Relaxed structures from a DFT study of these cases:
- Mo(CO)6 adsorbed on a full inhibitor layer of N,N-dimethylaniline (bound by PhNMe2 → C8H10N* + ½ H2; 2.0 per nm²) on bare W(110)
- the reaction Mo(CO)6 → Mo(CO)5* + CO* at a full inhibitor layer of N,N-dimethylaniline (bound by PhNMe2 → C8H10N* + ½ H2; 2.0 per nm²) on bare W(110)
- Mo(CO)6 adsorbed on a full inhibitor layer of N,N-dimethylaniline (bound by PhNMe2 → C8H10N* + ½ H2; 2.0 per nm²), less one molecule per cell, on bare W(110)
- the reaction Mo(CO)6 → Mo(CO)5* + CO* at a full inhibitor layer of N,N-dimethylaniline (bound by PhNMe2 → C8H10N* + ½ H2; 2.0 per nm²), less one molecule per cell, on bare W(110)

They can include metastable forms and reference structures, such as a clean host or a free molecule. Learned potentials proposed many of the starting structures, and made any amorphous part.

A slab (C30H30MoN3O6W84), relaxed in r2SCAN+rVV10 with the first 42 atoms held:
154
Lattice="12.9382 0 0 -5.9863 11.47 0 0 0 27.5" pbc="T T F"
W 3.862 0.273 6
W 11.586 0.819 6
W 6.373 1.365 6
W 1.159 1.912 6
W 8.883 2.458 6
W 3.669 3.004 6
W -1.545 3.55 6
W 6.179 4.096 6
W 0.965 4.643 6
W 8.69 5.189 6
W 3.476 5.735 6
W -1.738 6.281 6
W 5.986 6.827 6
W 0.772 7.374 6
W 8.497 7.92 6
W 3.283 8.466 6
W -1.931 9.012 6
W 5.793 9.558 6
W 0.579 10.104 6
W -4.635 10.651 6
W 3.09 11.197 6
W 0 0 8.235
W 7.724 0.546 8.235
W 2.51 1.092 8.235
W 10.235 1.639 8.235
W 5.021 2.185 8.235
W -0.193 2.731 8.235
W 7.531 3.277 8.235
W 2.317 3.823 8.235
W 10.042 4.37 8.235
W 4.828 4.916 8.235
W -0.386 5.462 8.235
W 7.338 6.008 8.235
W 2.124 6.554 8.235
W -3.09 7.101 8.235
W 4.635 7.647 8.235
W -0.579 8.193 8.235
W 7.145 8.739 8.235
W 1.931 9.285 8.235
W -3.283 9.832 8.235
W 4.441 10.378 8.235
W -0.772 10.924 8.235
W 3.846 0.265 10.448
W 11.596 0.813 10.486
W 6.366 1.362 10.455
W 1.149 1.89 10.47
W 8.88 2.478 10.458
W 3.658 3.008 10.477
W -1.553 3.54 10.481
W 6.191 4.11 10.452
W 0.969 4.64 10.482
W 8.672 5.185 10.46
W 3.475 5.75 10.468
W -1.736 6.289 10.488
W 5.98 6.81 10.477
W 0.783 7.364 10.473
W 8.501 7.924 10.482
W 3.273 8.469 10.489
W -1.913 9.024 10.473
W 5.788 9.554 10.465
W 0.58 10.077 10.466
W -4.636 10.66 10.463
W 3.089 11.211 10.461
W 7.732 0.491 12.576
W 5.046 2.185 12.571
W 7.539 3.267 12.648
W 2.343 3.795 12.626
W -0.425 5.488 12.639
W -3.104 7.106 12.616
W 7.169 8.75 12.598
W 1.855 9.293 12.644
W 12.881 -0.001 12.714
W 2.518 1.077 12.742
W 10.191 1.682 12.671
W -0.176 2.743 12.672
W 10.054 4.39 12.688
W 4.832 4.881 12.7
W 7.35 5.985 12.705
W 2.146 6.504 12.748
W 4.608 7.68 12.727
W -3.271 9.829 12.734
W -0.749 10.973 12.673
W -0.621 8.171 12.755
W 4.408 10.369 12.763
C 7.686 7.38 14.45
C -1.459 4.398 14.501
C 9.531 0.531 14.627
C 4.439 0.905 14.56
C 0.694 8.699 14.647
C 11.556 1.907 14.705
C 3.377 4.897 14.654
H -0.722 5.226 14.712
C 5.506 6.176 14.704
C -1.462 9.912 14.714
C 12.406 0.719 14.824
H 4.962 1.835 14.846
O 7.321 2.809 14.832
N -0.688 3.164 14.816
C 3.35 7.354 14.829
H 7.22 8.353 14.75
C 5.751 10.903 14.839
C -3.619 11.105 14.842
C -0.755 11.166 14.841
H 8.465 0.464 14.899
C 2.999 0.936 14.873
C 10.143 1.828 14.879
C 4.829 4.898 14.865
C 2.591 6.121 14.888
N 6.949 6.192 14.881
C 4.795 7.434 14.885
H 8.662 7.355 14.949
N -0.744 8.668 14.892
C -2.913 9.84 14.886
C 4.299 10.751 14.882
H 2.886 3.965 14.975
H 1.175 9.627 14.997
H 1.094 7.853 15.182
H 2.885 8.242 15.227
H 9.591 2.636 15.33
H -2.221 4.608 15.272
H 6.306 10.107 15.322
H -4.605 11.023 15.263
H 5.291 4.083 15.408
H 0.159 11.245 15.416
H 0.303 0.819 15.506
H 5.232 8.197 15.524
H 2.643 1.672 15.586
H 1.782 6.06 15.615
H -3.329 9.097 15.558
H 3.889 10.031 15.584
C 7.17 2.451 15.935
H 0.751 4.239 15.868
H -2.176 7.475 15.875
C 0.154 3.338 16.008
H 8.526 5.36 15.961
C -1.159 7.835 16.027
H 0.829 2.499 16.138
C 7.48 5.63 16.122
H -0.502 6.969 16.072
H 6.925 4.746 16.401
H -0.477 3.444 16.898
H 7.403 6.367 16.93
H -1.093 8.402 16.962
O 2.262 10.44 17.48
C 7.861 0.042 17.585
O 4.15 0.518 17.849
C 5.18 1.012 17.806
Mo 7.043 1.895 17.926
C 8.879 2.781 18.123
O 9.894 3.301 18.224
C 6.083 3.625 18.469
O 5.522 4.553 18.833
C 7.084 1.42 19.911
O 7.132 1.164 21.026

A slab (C30H30MoN3O6W84), relaxed in r2SCAN+rVV10 with the first 42 atoms held:
154
Lattice="12.9382 0 0 -5.9863 11.47 0 0 0 27.5" pbc="T T F"
W 3.862 0.273 6
W 11.586 0.819 6
W 6.373 1.365 6
W 1.159 1.912 6
W 8.883 2.458 6
W 3.669 3.004 6
W -1.545 3.55 6
W 6.179 4.096 6
W 0.965 4.643 6
W 8.69 5.189 6
W 3.476 5.735 6
W -1.738 6.281 6
W 5.986 6.827 6
W 0.772 7.374 6
W 8.497 7.92 6
W 3.283 8.466 6
W -1.931 9.012 6
W 5.793 9.558 6
W 0.579 10.104 6
W -4.635 10.651 6
W 3.09 11.197 6
W 0 0 8.235
W 7.724 0.546 8.235
W 2.51 1.092 8.235
W 10.235 1.639 8.235
W 5.021 2.185 8.235
W -0.193 2.731 8.235
W 7.531 3.277 8.235
W 2.317 3.823 8.235
W 10.042 4.37 8.235
W 4.828 4.916 8.235
W -0.386 5.462 8.235
W 7.338 6.008 8.235
W 2.124 6.554 8.235
W -3.09 7.101 8.235
W 4.635 7.647 8.235
W -0.579 8.193 8.235
W 7.145 8.739 8.235
W 1.931 9.285 8.235
W -3.283 9.832 8.235
W 4.441 10.378 8.235
W -0.772 10.924 8.235
W 6.195 4.104 10.449
W 8.69 5.203 10.445
W 3.842 0.267 10.459
W 11.591 0.812 10.495
W 6.356 1.35 10.454
W 1.143 1.89 10.477
W 8.876 2.469 10.45
W 3.655 3 10.483
W -1.554 3.54 10.473
W 0.965 4.641 10.482
W 3.478 5.744 10.468
W -1.729 6.295 10.484
W 5.982 6.811 10.474
W 0.789 7.366 10.468
W 8.499 7.93 10.487
W 3.275 8.468 10.486
W -1.913 9.024 10.476
W 5.789 9.551 10.476
W 0.582 10.078 10.472
W -4.641 10.661 10.47
W 3.083 11.209 10.465
W 7.729 0.516 12.615
W 5.087 2.182 12.613
W 7.54 3.261 12.558
W 2.347 3.784 12.628
W 10.03 4.389 12.642
W -0.418 5.467 12.632
W -3.101 7.108 12.62
W 7.172 8.737 12.615
W 1.851 9.289 12.637
W 12.872 -0.001 12.735
W 2.512 1.077 12.741
W 10.174 1.676 12.685
W -0.183 2.749 12.691
W 4.834 4.857 12.695
W 7.346 5.984 12.694
W 2.149 6.501 12.735
W 4.607 7.666 12.729
W -3.276 9.823 12.744
W -0.753 10.966 12.682
W -0.623 8.154 12.751
W 4.398 10.349 12.76
C -1.351 4.317 14.423
C 7.691 7.299 14.509
C 9.492 0.497 14.615
C 4.498 0.881 14.562
C 3.366 4.849 14.625
C 0.706 8.67 14.642
C 11.542 1.834 14.717
C 5.507 6.094 14.706
C -1.442 9.894 14.719
C 12.373 0.631 14.845
H 5.064 1.796 14.834
N -0.658 3.067 14.829
H 10.53 4.337 14.796
N 6.951 6.08 14.845
C 3.365 7.302 14.814
H 7.207 8.247 14.832
C 5.692 10.828 14.838
C -3.583 11.115 14.848
H 8.42 0.462 14.887
C 3.056 0.936 14.868
C 10.121 1.787 14.89
H 2.864 3.918 14.935
C 4.814 4.831 14.868
C 2.588 6.077 14.868
C 4.814 7.367 14.881
N -0.733 8.644 14.889
C -2.895 9.838 14.893
C 4.239 10.705 14.88
C -0.719 11.136 14.857
H -0.871 5.14 14.976
H 8.663 7.258 15.009
H 1.192 9.593 14.998
H 1.104 7.818 15.168
H 2.907 8.192 15.218
H 9.548 2.589 15.335
H 6.232 10.015 15.312
H -4.568 11.052 15.274
H 5.262 4.006 15.403
H 0.2 11.206 15.422
H 5.248 8.115 15.54
H 0.237 0.709 15.568
H 2.719 1.675 15.588
H 1.786 6.02 15.604
H -3.32 9.101 15.567
H 3.811 9.988 15.578
H 7.228 4.212 15.75
H 8.605 5.308 15.818
H 0.796 4.139 15.856
C 7.521 5.249 15.902
H -2.167 7.447 15.865
C 0.209 3.232 15.998
C -1.153 7.81 16.02
H 0.894 2.395 16.086
H -0.493 6.946 16.071
O 7.095 1.829 16.729
H -0.388 3.316 16.913
H 7.198 5.596 16.892
H -1.092 8.374 16.958
C 7.878 2.066 17.529
O -2.443 4.998 17.556
O 11.402 0.459 17.834
C 10.028 4.076 18.052
C 10.615 1.187 18.224
Mo 9.214 2.474 19.033
C 7.829 3.738 19.861
C 8.421 0.896 20.088
O 7.054 4.447 20.31
C 10.493 2.848 20.596
O 7.98 0.027 20.682
O 11.204 3.053 21.466

A slab (C30H30MoN3O6W84), relaxed in r2SCAN+rVV10 with the first 42 atoms held:
154
Lattice="12.9382 0 0 -5.9863 11.47 0 0 0 27.5" pbc="T T F"
W 3.862 0.273 6
W 11.586 0.819 6
W 6.373 1.365 6
W 1.159 1.912 6
W 8.883 2.458 6
W 3.669 3.004 6
W -1.545 3.55 6
W 6.179 4.096 6
W 0.965 4.643 6
W 8.69 5.189 6
W 3.476 5.735 6
W -1.738 6.281 6
W 5.986 6.827 6
W 0.772 7.374 6
W 8.497 7.92 6
W 3.283 8.466 6
W -1.931 9.012 6
W 5.793 9.558 6
W 0.579 10.104 6
W -4.635 10.651 6
W 3.09 11.197 6
W 0 0 8.235
W 7.724 0.546 8.235
W 2.51 1.092 8.235
W 10.235 1.639 8.235
W 5.021 2.185 8.235
W -0.193 2.731 8.235
W 7.531 3.277 8.235
W 2.317 3.823 8.235
W 10.042 4.37 8.235
W 4.828 4.916 8.235
W -0.386 5.462 8.235
W 7.338 6.008 8.235
W 2.124 6.554 8.235
W -3.09 7.101 8.235
W 4.635 7.647 8.235
W -0.579 8.193 8.235
W 7.145 8.739 8.235
W 1.931 9.285 8.235
W -3.283 9.832 8.235
W 4.441 10.378 8.235
W -0.772 10.924 8.235
W 6.354 1.366 10.446
W 3.104 11.195 10.433
W 3.852 0.26 10.464
W 11.589 0.815 10.496
W 1.144 1.892 10.47
W 8.878 2.456 10.465
W 3.656 3.002 10.479
W -1.558 3.533 10.485
W 6.189 4.112 10.45
W 0.967 4.64 10.484
W 8.681 5.19 10.455
W 3.474 5.75 10.468
W -1.728 6.29 10.481
W 5.981 6.816 10.476
W 0.789 7.366 10.465
W 8.502 7.926 10.482
W 3.273 8.473 10.492
W -1.913 9.022 10.468
W 5.791 9.549 10.478
W 0.583 10.089 10.48
W -4.636 10.66 10.465
W 7.666 0.537 12.615
W 5.022 2.176 12.587
W 7.556 3.34 12.606
W 2.342 3.781 12.621
W -0.408 5.48 12.623
W -3.103 7.098 12.61
W 7.163 8.73 12.621
W 10.198 1.638 12.713
W -0.178 2.742 12.709
W 10.038 4.388 12.654
W 4.834 4.881 12.678
W 7.346 6.015 12.712
W 2.155 6.505 12.743
W 4.604 7.681 12.741
W -0.611 8.161 12.74
W 1.857 9.301 12.65
W -3.278 9.808 12.724
W -0.792 10.947 12.695
W 6.911 11.455 12.681
W 2.514 1.066 12.755
W 4.392 10.376 12.778
C 7.288 1.752 14.114
C -1.352 4.328 14.418
C 7.669 7.333 14.521
C 4.38 0.857 14.589
C 3.382 4.853 14.634
C 0.678 8.647 14.635
C 11.645 1.858 14.697
C 5.509 6.114 14.718
C -1.483 9.85 14.705
C 12.527 0.698 14.824
N -0.613 3.117 14.842
C 3.359 7.309 14.835
C 9.72 0.39 14.914
C 2.944 0.866 14.883
C 10.238 1.719 14.945
H 4.884 1.8 14.86
H 2.886 3.916 14.939
H 10.558 4.364 14.86
C 4.828 4.845 14.853
H -0.828 5.181 14.886
C 2.596 6.076 14.875
N 6.949 6.114 14.885
C 4.805 7.375 14.892
H 7.187 8.274 14.857
N -0.759 8.613 14.882
C -2.929 9.763 14.878
C 5.961 10.854 14.857
C -3.643 11.019 14.852
H 0.251 11.204 14.948
O 7.229 2.631 14.968
H 8.647 7.294 15.007
H 1.165 9.574 14.989
C 4.523 10.659 14.96
C -0.834 11.127 15
H 8.69 0.278 15.22
H 1.086 7.806 15.169
H 5.313 4.007 15.33
H 2.895 8.19 15.253
H 6.567 10.081 15.315
H -4.618 10.915 15.287
H 0.48 0.866 15.406
H 9.641 2.499 15.397
H 5.248 8.124 15.543
H -3.341 9.008 15.536
H 2.565 1.594 15.592
H 1.793 6.011 15.607
H 4.154 9.852 15.585
H -2.159 7.243 15.659
H 0.8 4.205 15.924
H 8.561 5.318 15.937
C -1.221 7.716 15.954
C 0.165 3.333 16.07
C 7.487 5.447 16.081
H -0.473 6.937 16.088
H 7.043 4.469 16.209
H 0.8 2.48 16.287
H -0.514 3.499 16.913
H -1.347 8.259 16.892
H 7.299 6.071 16.96
Mo 5.57 0.014 17.519
C 7.327 1.056 17.478
C 4.598 1.808 17.493
O 4.078 2.831 17.539
O 8.287 1.662 17.642
C 0.671 9.764 17.668
O 1.327 8.836 17.839
C -2.213 10.572 17.863
O -3.219 10.109 18.169
C 5.713 0.176 19.463
O 5.792 0.258 20.61

A slab (C30H30MoN3O6W84), relaxed in r2SCAN+rVV10 with the first 42 atoms held:
154
Lattice="12.9382 0 0 -5.9863 11.47 0 0 0 27.5" pbc="T T F"
W 3.862 0.273 6
W 11.586 0.819 6
W 6.373 1.365 6
W 1.159 1.912 6
W 8.883 2.458 6
W 3.669 3.004 6
W -1.545 3.55 6
W 6.179 4.096 6
W 0.965 4.643 6
W 8.69 5.189 6
W 3.476 5.735 6
W -1.738 6.281 6
W 5.986 6.827 6
W 0.772 7.374 6
W 8.497 7.92 6
W 3.283 8.466 6
W -1.931 9.012 6
W 5.793 9.558 6
W 0.579 10.104 6
W -4.635 10.651 6
W 3.09 11.197 6
W 0 0 8.235
W 7.724 0.546 8.235
W 2.51 1.092 8.235
W 10.235 1.639 8.235
W 5.021 2.185 8.235
W -0.193 2.731 8.235
W 7.531 3.277 8.235
W 2.317 3.823 8.235
W 10.042 4.37 8.235
W 4.828 4.916 8.235
W -0.386 5.462 8.235
W 7.338 6.008 8.235
W 2.124 6.554 8.235
W -3.09 7.101 8.235
W 4.635 7.647 8.235
W -0.579 8.193 8.235
W 7.145 8.739 8.235
W 1.931 9.285 8.235
W -3.283 9.832 8.235
W 4.441 10.378 8.235
W -0.772 10.924 8.235
W 8.896 2.46 10.438
W 6.175 4.118 10.431
W 3.846 0.266 10.451
W 11.595 0.812 10.495
W 6.367 1.37 10.467
W 1.145 1.892 10.476
W 3.652 3.001 10.483
W -1.552 3.538 10.477
W 0.966 4.64 10.487
W 8.676 5.184 10.46
W 3.473 5.749 10.47
W -1.731 6.29 10.485
W 5.981 6.813 10.471
W 0.786 7.367 10.469
W 8.5 7.924 10.481
W 3.274 8.47 10.487
W -1.913 9.021 10.47
W 5.788 9.552 10.471
W 0.581 10.081 10.469
W -4.636 10.662 10.468
W 3.083 11.209 10.467
W 7.721 0.499 12.615
W 5.037 2.183 12.606
W 7.548 3.272 12.644
W 2.342 3.784 12.629
W -0.418 5.473 12.636
W -3.102 7.099 12.62
W 7.167 8.734 12.608
W 1.854 9.296 12.644
W 10.2 1.664 12.676
W -0.174 2.745 12.705
W 10.042 4.392 12.657
W 4.826 4.891 12.68
W 7.348 5.996 12.704
W 2.149 6.501 12.743
W 4.607 7.673 12.732
W -0.619 8.157 12.749
W -3.276 9.809 12.723
W -0.757 10.97 12.666
W 6.897 11.464 12.71
W 2.529 1.072 12.764
W 4.402 10.362 12.76
C 7.151 2.458 14.368
C -1.368 4.324 14.435
C 7.683 7.338 14.491
C 4.365 0.878 14.59
C 3.376 4.867 14.649
C 0.7 8.698 14.637
C 9.57 0.453 14.663
C 11.577 1.846 14.72
C 5.511 6.125 14.718
C -1.473 9.887 14.7
C 12.428 0.661 14.838
N -0.652 3.092 14.846
C 3.361 7.321 14.826
H 7.2 8.292 14.803
C -0.795 11.153 14.831
C 2.932 0.869 14.903
H 4.858 1.803 14.913
C 10.162 1.757 14.888
H 10.531 4.356 14.854
C 4.823 4.861 14.861
H -0.858 5.162 14.94
C 2.593 6.092 14.879
N 6.956 6.124 14.862
C 4.809 7.389 14.886
N -0.738 8.654 14.884
C -2.92 9.787 14.878
C 4.343 10.684 14.893
C 5.79 10.842 14.85
C -3.655 11.03 14.862
H 8.516 0.383 14.953
H 2.881 3.933 14.959
H 8.656 7.307 14.989
H 1.172 9.635 14.981
H 1.11 7.863 15.181
H 2.902 8.208 15.236
H 9.571 2.55 15.319
H 5.298 4.02 15.345
H 6.353 10.043 15.318
H -4.64 10.915 15.274
H 0.114 11.252 15.408
H 0.34 0.774 15.496
O 6.98 2.06 15.506
H 5.245 8.145 15.533
H -3.319 9.02 15.53
H 2.548 1.605 15.601
H 1.784 6.033 15.605
H 3.932 9.949 15.576
H 0.787 4.156 15.912
H 8.605 5.377 15.88
H -2.14 7.433 15.883
H 7.162 4.383 16.023
C 7.522 5.405 16.005
C -1.138 7.831 16.035
C 0.144 3.29 16.065
H -0.45 6.99 16.106
H 0.772 2.428 16.263
H -0.52 3.459 16.918
H 7.262 5.914 16.939
H -1.098 8.419 16.957
O 2.35 10.322 17.594
C 1.888 11.373 17.576
Mo 6.939 1.713 17.743
C 5.15 0.712 17.76
O 4.165 0.142 17.904
C 8.711 2.719 17.912
O 9.691 3.294 18.077
C 5.885 3.421 18.139
O 5.276 4.334 18.47
C 6.991 1.433 19.676
O 7.027 1.272 20.817

A slab (C24H30N3W84), relaxed in r2SCAN+rVV10 with the first 42 atoms held:
141
Lattice="12.9382 0 0 -5.9863 11.47 0 0 0 25" pbc="T T F"
W 3.862 0.273 6
W 11.586 0.819 6
W 6.373 1.365 6
W 1.159 1.912 6
W 8.883 2.458 6
W 3.669 3.004 6
W -1.545 3.55 6
W 6.179 4.096 6
W 0.965 4.643 6
W 8.69 5.189 6
W 3.476 5.735 6
W -1.738 6.281 6
W 5.986 6.827 6
W 0.772 7.374 6
W 8.497 7.92 6
W 3.283 8.466 6
W -1.931 9.012 6
W 5.793 9.558 6
W 0.579 10.104 6
W -4.635 10.651 6
W 3.09 11.197 6
W 0 0 8.235
W 7.724 0.546 8.235
W 2.51 1.092 8.235
W 10.235 1.639 8.235
W 5.021 2.185 8.235
W -0.193 2.731 8.235
W 7.531 3.277 8.235
W 2.317 3.823 8.235
W 10.042 4.37 8.235
W 4.828 4.916 8.235
W -0.386 5.462 8.235
W 7.338 6.008 8.235
W 2.124 6.554 8.235
W -3.09 7.101 8.235
W 4.635 7.647 8.235
W -0.579 8.193 8.235
W 7.145 8.739 8.235
W 1.931 9.285 8.235
W -3.283 9.832 8.235
W 4.441 10.378 8.235
W -0.772 10.924 8.235
W 6.195 4.104 10.449
W 8.69 5.202 10.445
W 3.842 0.267 10.458
W 11.592 0.811 10.494
W 6.356 1.35 10.454
W 1.143 1.89 10.477
W 8.876 2.47 10.45
W 3.655 3 10.482
W -1.553 3.54 10.473
W 0.965 4.641 10.483
W 3.478 5.744 10.469
W -1.728 6.294 10.484
W 5.982 6.81 10.475
W 0.789 7.366 10.469
W 8.499 7.93 10.486
W 3.275 8.468 10.486
W -1.913 9.024 10.476
W 5.79 9.551 10.476
W 0.582 10.078 10.473
W -4.64 10.661 10.47
W 3.083 11.209 10.465
W 7.727 0.518 12.617
W 5.086 2.184 12.613
W 7.538 3.261 12.558
W 2.346 3.784 12.627
W 10.03 4.389 12.642
W -0.42 5.469 12.633
W -3.102 7.109 12.619
W 7.172 8.736 12.615
W 1.849 9.29 12.638
W 2.513 1.077 12.742
W 10.174 1.678 12.682
W -0.181 2.746 12.69
W 4.833 4.858 12.696
W 7.347 5.982 12.697
W 2.147 6.501 12.736
W 4.607 7.667 12.729
W -3.276 9.822 12.744
W -0.754 10.966 12.681
W 6.885 11.467 12.734
W -0.623 8.155 12.751
W 4.397 10.351 12.76
C -1.365 4.326 14.429
C 7.691 7.295 14.511
C 9.493 0.499 14.609
C 4.485 0.886 14.558
C 3.362 4.854 14.624
C 0.708 8.681 14.644
C 11.537 1.844 14.714
C 5.506 6.094 14.706
C -1.444 9.9 14.718
C 12.37 0.643 14.846
H 5.049 1.806 14.826
N -0.667 3.079 14.83
H 10.526 4.356 14.827
N 6.952 6.075 14.85
C 3.366 7.306 14.813
H 7.206 8.243 14.834
C 5.694 10.838 14.844
C -3.591 11.113 14.846
H 8.421 0.464 14.885
C 3.043 0.937 14.868
C 10.116 1.791 14.885
H 2.857 3.922 14.933
C 4.81 4.832 14.867
C 2.586 6.083 14.869
C 4.815 7.368 14.88
N -0.732 8.651 14.889
C -2.898 9.838 14.893
C 4.242 10.708 14.88
C -0.724 11.144 14.854
H -0.862 5.153 14.956
H 8.664 7.256 15.01
H 1.19 9.604 15.005
H 1.107 7.829 15.17
H 2.91 8.197 15.215
H 6.238 10.025 15.313
H -4.577 11.045 15.27
H 9.54 2.579 15.351
H 5.257 4.006 15.4
H 0.192 11.221 15.425
H 5.251 8.116 15.538
H 0.244 0.727 15.558
H 2.7 1.678 15.585
H 1.787 6.027 15.608
H -3.32 9.1 15.567
H 3.813 9.994 15.578
H 7.228 4.214 15.785
H 0.785 4.141 15.872
C 7.511 5.257 15.926
H 8.597 5.32 15.862
H -2.161 7.456 15.871
C 0.169 3.256 16.021
C -1.147 7.822 16.025
H -0.483 6.962 16.079
H 0.827 2.404 16.16
H -0.461 3.382 16.909
H 7.167 5.616 16.903
H -1.088 8.393 16.959

A slab (C22H20MoN2O6W84), relaxed in r2SCAN+rVV10 with the first 42 atoms held:
135
Lattice="12.9382 0 0 -5.9863 11.47 0 0 0 27.5" pbc="T T F"
W 3.862 0.273 6
W 11.586 0.819 6
W 6.373 1.365 6
W 1.159 1.912 6
W 8.883 2.458 6
W 3.669 3.004 6
W -1.545 3.55 6
W 6.179 4.096 6
W 0.965 4.643 6
W 8.69 5.189 6
W 3.476 5.735 6
W -1.738 6.281 6
W 5.986 6.827 6
W 0.772 7.374 6
W 8.497 7.92 6
W 3.283 8.466 6
W -1.931 9.012 6
W 5.793 9.558 6
W 0.579 10.104 6
W -4.635 10.651 6
W 3.09 11.197 6
W 0 0 8.235
W 7.724 0.546 8.235
W 2.51 1.092 8.235
W 10.235 1.639 8.235
W 5.021 2.185 8.235
W -0.193 2.731 8.235
W 7.531 3.277 8.235
W 2.317 3.823 8.235
W 10.042 4.37 8.235
W 4.828 4.916 8.235
W -0.386 5.462 8.235
W 7.338 6.008 8.235
W 2.124 6.554 8.235
W -3.09 7.101 8.235
W 4.635 7.647 8.235
W -0.579 8.193 8.235
W 7.145 8.739 8.235
W 1.931 9.285 8.235
W -3.283 9.832 8.235
W 4.441 10.378 8.235
W -0.772 10.924 8.235
W 3.82 0.286 10.44
W 11.592 0.816 10.486
W 6.371 1.363 10.484
W 1.145 1.909 10.465
W 8.875 2.447 10.474
W 3.654 3.025 10.456
W -1.552 3.54 10.482
W 6.191 4.101 10.457
W 0.967 4.653 10.482
W 8.686 5.182 10.472
W 3.478 5.749 10.451
W -1.732 6.294 10.487
W 5.994 6.812 10.47
W 0.775 7.383 10.481
W 8.498 7.913 10.482
W 3.29 8.468 10.455
W -1.921 9.01 10.464
W 5.793 9.552 10.472
W 0.593 10.104 10.464
W -4.645 10.654 10.462
W 3.079 11.212 10.486
W 5.075 2.192 12.648
W 2.368 3.773 12.63
W -0.377 5.48 12.643
W -3.031 7.133 12.633
W 7.16 8.754 12.617
W 1.936 9.264 12.626
W -0.873 10.898 12.576
W 12.898 0.003 12.704
W 2.571 1.093 12.691
W 10.182 1.648 12.683
W -0.139 2.763 12.691
W 7.585 3.301 12.665
W 10.08 4.377 12.655
W 4.83 4.926 12.668
W 7.361 6.01 12.71
W 2.162 6.505 12.708
W 4.614 7.679 12.713
W -0.566 8.154 12.73
W -3.327 9.789 12.701
W 4.405 10.362 12.74
W 7.672 0.458 12.835
C 0.538 10.365 13.987
C 6.522 2.182 14.216
C -2.702 11.243 14.216
C -1.245 4.245 14.434
O 0.708 9.044 14.367
C 7.644 7.385 14.491
C 3.342 4.913 14.615
C 9.634 0.461 14.679
C 11.71 1.761 14.721
C 5.457 6.195 14.708
N -0.521 3.005 14.824
O 7.37 3.015 14.756
H 10.647 4.26 14.83
C 4.789 4.92 14.832
C 3.273 7.362 14.83
H 7.152 8.345 14.774
O -3.239 10.171 14.757
C 12.518 0.544 14.885
C 10.28 1.743 14.874
H 2.87 3.962 14.918
C 2.545 6.123 14.864
N 6.901 6.191 14.885
C 4.726 7.449 14.878
C 4.381 10.676 14.905
C 5.819 10.778 14.939
H 8.593 0.429 15.02
H -0.749 5.081 14.957
H 8.607 7.391 15.01
Mo 5.328 0.581 15.135
H 2.741 8.233 15.194
H 5.276 4.074 15.297
H 0.523 0.582 15.415
H 9.73 2.522 15.385
H 6.362 9.948 15.369
H 1.668 6.073 15.499
H 5.16 8.214 15.514
H 3.905 9.919 15.518
H 0.892 4.112 15.883
H 1.139 2.374 15.961
C 0.385 3.153 15.972
H 8.487 5.434 16.005
C 7.413 5.574 16.122
C 4.135 1.734 16.223
H 6.959 4.605 16.283
C -1.043 10.429 16.293
C 6.72 0.914 16.523
O 3.446 2.38 16.892
H -0.183 3.117 16.906
H 7.213 6.242 16.966
O -1.169 9.515 16.969
O 7.489 1.138 17.35
